Relaxed surfaces of IrPd2Te3 (Pnma)

Miller indices refer to the conventional cell with roughly a = 5.6 Å, b = 4.1 Å, c = 21.4 Å. A slab's termination, or an adsorbate's site, needn't be the most stable one. Unless it was free, the lattice is the bulk crystal's, which may come from another functional.

A (001) slab (4 Ir, 8 Pd and 12 Te atoms), relaxed in r2SCAN with the first 14 atoms held:
24
Lattice="4.1448 0 0 0 5.7308 0 0 0 34.7" pbc="T T F"
Ir 3.109 5.717 12.006
Pd 3.109 2.847 12.066
Te 1.036 4.447 13.2
Te 3.109 1.283 14.391
Pd 1.036 2.884 15.525
Ir 1.036 0.014 15.586
Te 3.109 4.426 16.754
Te 1.036 1.398 17.946
Pd 3.109 2.883 19.129
Pd 3.109 0.018 19.248
Te 1.036 4.263 20.432
Te 3.109 1.56 21.624
Ir 1.036 2.879 22.792
Pd 1.036 0.018 22.852
Te 3.109 1.476 7.311
Pd 1.036 0.026 8.452
Pd 1.036 2.874 8.558
Te 3.109 4.351 9.58
Te 1.036 1.329 10.914
Te 3.109 4.121 23.949
Te 1.036 1.496 25.211
Ir 3.109 2.856 26.23
Pd 3.109 5.697 26.297
Te 1.036 4.072 27.466

A (001) slab (4 Ir, 8 Pd and 12 Te atoms), relaxed in r2SCAN:
24
Lattice="4.1448 0 0 0 5.7308 0 0 0 34.7006" pbc="T T F"
Te 3.109 0.677 7.233
Pd 1.036 2.351 8.277
Ir 1.036 5.266 8.535
Te 3.109 3.811 9.37
Te 1.036 0.894 10.778
Pd 3.109 2.534 11.792
Pd 3.109 5.422 12.189
Te 1.036 3.888 13.091
Te 3.109 1.348 14.453
Ir 1.036 2.768 15.534
Pd 1.036 5.651 15.87
Te 3.109 4.066 16.695
Te 1.036 1.665 18.006
Pd 3.109 0.08 18.831
Ir 3.109 2.963 19.167
Te 1.036 4.383 20.248
Te 3.109 1.843 21.609
Pd 1.036 0.308 22.512
Pd 1.036 3.197 22.908
Te 3.109 4.837 23.923
Te 1.036 1.919 25.331
Ir 3.109 0.464 26.165
Pd 3.109 3.38 26.424
Te 1.036 5.054 27.468

A (103) slab (12 Ir, 24 Pd and 36 Te atoms), relaxed in r2SCAN:
72
Lattice="4.1448 0 0 0 27.5847 0 0 0 26.4997" pbc="T T F"
Te 3.109 6.722 6.613
Te 3.109 17.021 7.303
Te 3.109 26.232 7.332
Te 3.109 2.157 7.399
Te 3.109 20.29 7.52
Pd 1.036 0.405 7.587
Pd 3.109 14.413 7.928
Ir 1.036 18.629 7.882
Pd 1.036 7.47 8.019
Ir 3.109 4.613 8.125
Te 3.109 11.788 8.132
Pd 3.109 22.655 8.559
Te 1.036 5.09 9.527
Te 1.036 14.371 9.489
Pd 1.036 2.46 9.563
Pd 1.036 20.861 9.739
Pd 3.109 7.015 9.805
Te 1.036 23.672 9.759
Ir 1.036 11.727 9.894
Ir 3.109 25.384 9.86
Pd 3.109 16.342 10.046
Te 1.036 27.133 10.171
Te 1.036 9.049 10.26
Te 1.036 18.194 10.402
Te 3.109 11.511 11.594
Te 3.109 2.305 11.718
Te 3.109 20.91 11.827
Ir 3.109 8.843 12.034
Pd 1.036 4.049 12.054
Pd 3.109 27.143 12.109
Ir 1.036 22.596 12.168
Pd 1.036 13.274 12.295
Pd 3.109 18.068 12.271
Te 3.109 6.096 12.437
Te 3.109 24.354 12.455
Te 3.109 15.273 12.706
Te 1.036 8.74 13.794
Te 1.036 27.244 14.045
Te 1.036 17.917 14.062
Pd 1.036 5.945 14.229
Pd 3.109 10.739 14.205
Ir 3.109 1.417 14.331
Pd 3.109 19.964 14.446
Pd 1.036 24.455 14.391
Ir 1.036 15.17 14.466
Te 1.036 3.103 14.673
Te 1.036 21.708 14.782
Te 1.036 12.502 14.906
Te 3.109 5.819 16.098
Te 3.109 14.964 16.24
Te 3.109 24.464 16.329
Pd 1.036 7.671 16.454
Ir 3.109 12.286 16.605
Ir 1.036 26.213 16.64
Te 3.109 0.341 16.741
Pd 1.036 16.998 16.695
Pd 3.109 3.152 16.76
Pd 3.109 21.553 16.937
Te 3.109 9.642 17.011
Te 3.109 18.923 16.973
Pd 1.036 1.358 17.94
Te 1.036 12.225 18.367
Ir 1.036 19.4 18.375
Pd 3.109 16.543 18.481
Ir 3.109 5.384 18.617
Pd 1.036 9.6 18.571
Pd 3.109 23.608 18.913
Te 1.036 3.723 18.98
Te 1.036 21.856 19.101
Te 1.036 6.992 19.197
Te 1.036 25.366 19.168
Te 1.036 17.29 19.887

A (013) slab (12 Ir, 24 Pd and 36 Te atoms), relaxed in r2SCAN:
72
Lattice="5.7308 0 0 0 24.8989 0 0 0 23.9337" pbc="T T F"
Te 4.384 7.168 7.248
Te 4.212 19.617 7.248
Te 4.482 3.123 7.289
Te 4.23 11.512 7.269
Te 4.114 15.573 7.289
Te 4.366 23.961 7.269
Pd 2.836 5.148 8.4
Pd 2.904 9.312 8.368
Pd 5.723 9.358 8.422
Pd 0.03 17.598 8.4
Pd 2.873 21.808 8.422
Pd 5.693 21.762 8.368
Pd 2.822 1.082 8.458
Ir 5.676 1.054 8.531
Ir 5.69 5.189 8.522
Pd 0.043 13.532 8.458
Ir 2.92 13.504 8.531
Ir 2.907 17.639 8.522
Te 1.425 7.265 9.407
Te 1.44 19.714 9.407
Te 1.323 3.119 9.55
Te 1.526 11.417 9.512
Te 1.543 15.569 9.55
Te 1.34 23.867 9.512
Te 4.441 1.052 10.833
Te 4.458 5.174 10.819
Te 4.296 9.343 10.849
Te 4.155 13.501 10.833
Te 4.138 17.623 10.819
Te 4.3 21.792 10.849
Pd 2.841 7.221 11.848
Pd 0.025 19.671 11.848
Ir 2.879 11.41 11.933
Ir 5.717 23.86 11.933
Ir 0.014 3.109 12.001
Pd 2.886 3.111 11.963
Pd 0.021 11.409 11.97
Ir 2.852 15.559 12.001
Pd 5.71 15.56 11.963
Pd 2.845 23.858 11.97
Pd 5.706 7.298 12.086
Pd 2.89 19.747 12.086
Te 1.29 1.018 13.101
Te 1.431 5.177 13.085
Te 1.592 9.346 13.115
Te 1.576 13.468 13.101
Te 1.434 17.626 13.085
Te 1.273 21.795 13.115
Te 4.391 3.102 14.422
Te 4.188 11.4 14.384
Te 4.205 15.552 14.422
Te 4.408 23.85 14.384
Te 4.291 7.255 14.527
Te 4.305 19.704 14.527
Ir 0.055 1.016 15.403
Ir 2.824 9.33 15.412
Ir 2.811 13.465 15.403
Ir 0.041 21.78 15.412
Pd 2.908 0.988 15.475
Pd 2.858 5.161 15.511
Pd 5.701 9.371 15.534
Pd 5.688 13.437 15.475
Pd 0.007 17.61 15.511
Pd 2.895 21.82 15.534
Pd 0.038 5.207 15.565
Pd 2.827 17.657 15.565
Te 1.617 11.396 16.645
Te 1.249 23.845 16.645
Te 1.365 3.008 16.664
Te 1.519 7.352 16.686
Te 1.5 15.457 16.664
Te 1.346 19.801 16.686

A (010) slab (12 Ir, 24 Pd and 36 Te atoms), relaxed in r2SCAN:
72
Lattice="5.7308 0 0 0 21.5717 0 0 0 24.6821" pbc="T T F"
Te 0.793 14.62 6.9
Te 3.658 17.738 6.9
Te 0.619 0.266 6.985
Te 3.484 10.52 6.985
Te 4.168 3.149 7.164
Te 1.302 7.637 7.164
Pd 2.776 5.399 7.635
Pd 5.641 5.387 7.635
Pd 5.334 12.345 7.641
Pd 2.468 20.012 7.641
Ir 2.483 12.843 7.706
Ir 5.348 19.514 7.706
Pd 2.554 1.369 8.451
Pd 5.419 9.417 8.451
Pd 2.199 15.798 8.833
Pd 5.064 16.56 8.833
Ir 5.392 1.747 9.114
Ir 2.527 9.039 9.114
Te 1.356 3.89 9.285
Te 4.221 6.896 9.285
Te 4.044 13.963 9.396
Te 1.179 18.395 9.396
Te 1.329 11.378 9.455
Te 4.194 20.979 9.455
Te 1.183 0.549 11.162
Te 4.377 2.989 11.219
Pd 0.018 5.41 11.248
Pd 2.884 5.376 11.248
Te 1.512 7.797 11.219
Te 4.049 10.237 11.162
Te 1.441 14.922 11.342
Te 4.306 17.435 11.342
Ir 2.871 12.672 11.464
Ir 0.006 19.686 11.464
Pd 5.729 12.433 11.64
Pd 2.864 19.925 11.64
Pd 2.867 1.647 13.042
Pd 0.002 9.139 13.042
Ir 5.725 1.886 13.218
Ir 2.86 8.9 13.218
Te 1.424 4.136 13.34
Te 4.29 6.649 13.34
Pd 2.847 16.196 13.434
Pd 5.712 16.162 13.434
Te 1.682 11.335 13.52
Te 4.219 13.774 13.463
Te 1.353 18.583 13.463
Te 4.547 21.023 13.52
Te 1.537 0.592 15.227
Te 4.402 10.194 15.227
Te 4.552 3.177 15.286
Te 1.687 7.609 15.286
Te 1.509 14.676 15.397
Te 4.375 17.682 15.397
Ir 3.204 12.533 15.568
Ir 0.338 19.825 15.568
Pd 0.666 5.012 15.849
Pd 3.532 5.774 15.849
Pd 0.312 12.155 16.231
Pd 3.177 20.203 16.231
Pd 3.262 1.559 17.041
Ir 0.383 2.057 16.976
Ir 3.248 8.729 16.976
Pd 0.397 9.226 17.041
Pd 0.09 16.185 17.047
Pd 2.955 16.173 17.047
Te 4.428 13.935 17.518
Te 1.563 18.423 17.518
Te 2.247 11.051 17.697
Te 5.112 21.306 17.697
Te 2.072 3.834 17.782
Te 4.938 6.952 17.782
